Relaxed structures: P4/nmm Ta2Se(001) on I4/mmm Ba2ZrO4(001)

8 cells of Ta2Se(001) on 5 of Ba2ZrO4(001), with [1-10] along [2-10]; the film is strained by −1.8% and −1.8% in the plane and +2.0% along its normal. The learned potential PET-MAD placed the film on the substrate, for up to three pairs of terminations. DFT then relaxed up to 6 Å on each side of the interface, with the rest of the substrate held and the rest of the film rigid, and the same atoms of each slab alone.

The interface (30 Ba, 60 O, 32 Se, 64 Ta and 15 Zr atoms), relaxed in r2SCAN+rVV10:
201
Lattice="4.1816 8.3632 0 -8.3632 4.1816 0 0 0 51.2" pbc="T T F"
O -4.193 4.186 6.538
O -0.012 4.186 6.538
O -4.193 8.367 6.538
O -0.012 8.367 6.538
O 4.17 8.367 6.538
Ba -2.087 2.093 6.656
Ba -6.269 6.275 6.656
Ba -2.087 6.275 6.656
Ba 2.094 6.275 6.656
Ba -2.087 10.457 6.656
Zr -0.003 0.002 8.602
O -4.188 2.093 8.608
O -0.007 2.093 8.608
O -6.277 4.179 8.605
Zr -4.185 4.184 8.602
O -2.095 4.179 8.605
Zr -0.003 4.184 8.602
O 2.086 4.179 8.605
O -4.188 6.275 8.608
O -0.007 6.275 8.608
Zr -4.185 8.366 8.602
O -2.095 8.36 8.605
Zr -0.003 8.366 8.602
O 2.086 8.36 8.605
O -4.188 10.457 8.608
Ba -2.094 2.091 10.611
Ba -6.276 6.273 10.611
Ba -2.094 6.273 10.611
Ba 2.088 6.273 10.611
Ba -2.094 10.454 10.611
O -0.005 0.008 10.752
O -4.187 4.19 10.752
O -0.005 4.19 10.752
O -4.187 8.371 10.752
O -0.005 8.371 10.752
O -2.091 2.091 13.215
O -6.272 6.272 13.215
O -2.091 6.272 13.215
O 2.091 6.272 13.215
O -2.091 10.454 13.215
Ba 0 0 13.351
Ba -4.182 4.182 13.351
Ba 0 4.182 13.351
Ba -4.182 8.363 13.351
Ba 0 8.363 13.351
O -4.182 2.091 15.334
Zr -2.091 2.091 15.334
O 0 2.091 15.334
O -6.272 4.182 15.334
O -2.091 4.182 15.334
O 2.091 4.182 15.334
Zr -6.272 6.272 15.334
O -4.182 6.272 15.334
Zr -2.091 6.272 15.334
O 0 6.272 15.334
Zr 2.091 6.272 15.334
O -2.091 8.363 15.334
O 2.091 8.363 15.334
O -4.182 10.454 15.334
Zr -2.091 10.454 15.334
Ba 0 0 17.316
Ba -4.182 4.182 17.316
Ba 0 4.182 17.316
Ba -4.182 8.363 17.316
Ba 0 8.363 17.316
O -2.091 2.091 17.453
O -6.272 6.272 17.453
O -2.091 6.272 17.453
O 2.091 6.272 17.453
O -2.091 10.454 17.453
O -4.169 4.177 19.923
O -0.007 4.189 19.93
O -4.173 8.375 19.926
O 0 8.356 19.926
O -4.182 12.534 19.927
Ba -2.092 2.089 20.063
Ba -6.272 6.272 20.067
Ba -2.085 6.273 20.061
Ba 2.091 6.274 20.064
Ba -2.091 10.449 20.06
O -4.178 6.27 22.041
O -6.269 8.363 22.049
O -4.18 2.091 22.05
O 0.001 2.091 22.053
Zr -8.361 4.181 22.066
O -6.272 4.18 22.052
Zr -4.179 4.182 22.061
O -2.088 4.181 22.087
Zr 0.001 4.179 22.07
O 0.001 6.271 22.073
Zr -4.183 8.364 22.065
O -2.089 8.363 22.065
Zr 0.001 8.36 22.07
O 2.093 8.362 22.055
O -4.18 10.453 22.089
Ba -2.077 2.054 24.025
Ba -2.132 6.283 24.011
Ba 2.073 6.254 24.028
Ba -2.057 10.478 24.001
O -0.013 0.033 24.134
O -4.214 4.182 24.127
O 0.054 4.181 24.138
Ba -6.268 6.282 24.053
O -4.182 8.304 24.132
O 0.016 8.389 24.133
Se -3.287 2.373 27.225
Se -0.129 3.416 27.157
Se -7.462 4.448 27.164
Se -4.31 5.489 27.175
Se -1.156 6.545 27.24
Se 1.961 7.609 27.216
Se -5.352 8.627 27.171
Se -2.232 9.662 27.252
Ta -1.157 1.329 28.448
Ta -6.412 6.543 28.431
Ta -5.371 3.429 28.456
Ta -2.217 4.448 28.452
Ta 0.925 5.478 28.451
Ta -3.288 7.576 28.46
Ta -0.125 8.636 28.477
Ta -4.321 10.73 28.453
Ta -3.268 2.364 30.087
Ta -0.131 3.406 30.078
Ta -7.45 4.454 30.079
Ta -4.316 5.499 30.08
Ta -1.177 6.541 30.089
Ta 1.96 7.59 30.085
Ta -5.361 8.633 30.079
Ta -2.225 9.68 30.091
Ta -1.178 1.317 31.624
Ta -5.359 3.407 31.624
Ta -2.223 4.453 31.624
Ta 0.913 5.498 31.624
Ta -6.405 6.544 31.624
Ta -3.269 7.589 31.624
Ta -0.132 8.634 31.624
Ta -4.314 10.725 31.624
Ta -3.268 2.363 33.281
Ta -0.132 3.408 33.281
Ta -7.45 4.454 33.281
Ta -4.314 5.499 33.281
Ta -1.178 6.544 33.281
Ta 1.958 7.59 33.281
Ta -5.359 8.635 33.281
Ta -2.223 9.681 33.281
Se -1.178 1.316 34.534
Se -5.36 3.407 34.534
Se -2.224 4.452 34.534
Se 0.913 5.498 34.534
Se -6.405 6.543 34.534
Se -3.269 7.589 34.534
Se -0.133 8.634 34.534
Se -4.314 10.725 34.534
Se -3.269 2.362 37.353
Se -0.133 3.407 37.353
Se -7.451 4.453 37.353
Se -4.314 5.498 37.353
Se -1.178 6.543 37.353
Se 1.958 7.589 37.353
Se -5.36 8.634 37.353
Se -2.224 9.68 37.353
Ta -1.178 1.316 38.604
Ta -5.359 3.407 38.604
Ta -2.223 4.452 38.604
Ta 0.913 5.498 38.604
Ta -6.405 6.543 38.604
Ta -3.268 7.589 38.604
Ta -0.132 8.634 38.604
Ta -4.314 10.725 38.604
Ta -3.268 2.361 40.261
Ta -0.132 3.407 40.261
Ta -7.45 4.452 40.261
Ta -4.314 5.498 40.261
Ta -1.177 6.543 40.261
Ta 1.959 7.588 40.261
Ta -5.359 8.634 40.261
Ta -2.223 9.679 40.261
Ta -1.177 1.317 41.801
Ta -5.358 3.408 41.801
Ta -2.222 4.453 41.801
Ta 0.914 5.498 41.801
Ta -6.404 6.544 41.801
Ta -3.267 7.589 41.801
Ta -0.131 8.635 41.801
Ta -4.313 10.726 41.801
Ta -3.27 2.36 43.432
Ta -0.134 3.405 43.432
Ta -7.452 4.451 43.432
Ta -4.316 5.496 43.432
Ta -1.179 6.542 43.432
Ta 1.957 7.587 43.432
Ta -5.361 8.633 43.432
Ta -2.225 9.678 43.432
Se -1.18 1.318 44.675
Se -5.362 3.409 44.675
Se -2.225 4.454 44.675
Se 0.911 5.5 44.675
Se -6.407 6.545 44.675
Se -3.271 7.591 44.675
Se -0.135 8.636 44.675
Se -4.316 10.727 44.675

The strained slab of P4/nmm Ta2Se(001) alone (32 Se and 64 Ta atoms), relaxed in r2SCAN+rVV10:
96
Lattice="4.1816 8.3632 0 -8.3632 4.1816 0 0 0 30.72" pbc="T T F"
Se -3.269 2.363 6.626
Se -0.133 3.409 6.627
Se -7.451 4.454 6.627
Se -4.314 5.5 6.627
Se -1.179 6.545 6.627
Se 1.958 7.59 6.626
Se -5.36 8.635 6.627
Se -2.224 9.681 6.627
Ta -1.177 1.315 7.871
Ta -5.358 3.407 7.871
Ta -2.223 4.452 7.871
Ta 0.915 5.497 7.871
Ta -6.404 6.543 7.871
Ta -3.268 7.588 7.872
Ta -0.131 8.633 7.871
Ta -4.314 10.724 7.872
Ta -3.266 2.361 9.502
Ta -0.131 3.406 9.503
Ta -7.448 4.45 9.502
Ta -4.312 5.496 9.502
Ta -1.176 6.542 9.503
Ta 1.961 7.587 9.502
Ta -5.357 8.632 9.503
Ta -2.221 9.678 9.503
Ta -1.175 1.314 11.043
Ta -5.356 3.405 11.043
Ta -2.22 4.45 11.043
Ta 0.916 5.496 11.043
Ta -6.402 6.541 11.043
Ta -3.266 7.587 11.043
Ta -0.13 8.632 11.043
Ta -4.311 10.723 11.043
Ta -3.266 2.36 12.7
Ta -0.129 3.406 12.7
Ta -7.447 4.451 12.7
Ta -4.311 5.496 12.7
Ta -1.175 6.542 12.7
Ta 1.961 7.587 12.7
Ta -5.356 8.633 12.7
Ta -2.22 9.678 12.7
Se -1.175 1.314 13.953
Se -5.357 3.405 13.953
Se -2.221 4.45 13.953
Se 0.915 5.495 13.953
Se -6.402 6.541 13.953
Se -3.266 7.586 13.953
Se -0.13 8.632 13.953
Se -4.312 10.722 13.953
Se -3.266 2.359 16.772
Se -0.13 3.405 16.772
Se -7.448 4.45 16.772
Se -4.312 5.495 16.772
Se -1.175 6.541 16.772
Se 1.961 7.586 16.772
Se -5.357 8.632 16.772
Se -2.221 9.677 16.772
Ta -1.175 1.314 18.023
Ta -5.356 3.405 18.023
Ta -2.22 4.45 18.023
Ta 0.916 5.495 18.023
Ta -6.402 6.541 18.023
Ta -3.266 7.586 18.023
Ta -0.129 8.632 18.023
Ta -4.311 10.722 18.023
Ta -3.265 2.359 19.68
Ta -0.129 3.404 19.68
Ta -7.447 4.45 19.68
Ta -4.311 5.495 19.68
Ta -1.174 6.54 19.68
Ta 1.962 7.586 19.68
Ta -5.356 8.631 19.68
Ta -2.22 9.677 19.68
Ta -1.174 1.314 21.22
Ta -5.355 3.405 21.22
Ta -2.219 4.451 21.22
Ta 0.917 5.496 21.22
Ta -6.401 6.541 21.22
Ta -3.264 7.587 21.22
Ta -0.128 8.632 21.22
Ta -4.31 10.723 21.22
Ta -3.267 2.358 22.851
Ta -0.131 3.403 22.851
Ta -7.449 4.448 22.851
Ta -4.313 5.494 22.851
Ta -1.177 6.539 22.851
Ta 1.96 7.585 22.851
Ta -5.358 8.63 22.851
Ta -2.222 9.675 22.851
Se -1.177 1.315 24.094
Se -5.359 3.406 24.094
Se -2.222 4.452 24.094
Se 0.914 5.497 24.094
Se -6.404 6.543 24.094
Se -3.268 7.588 24.094
Se -0.132 8.633 24.094
Se -4.313 10.724 24.094
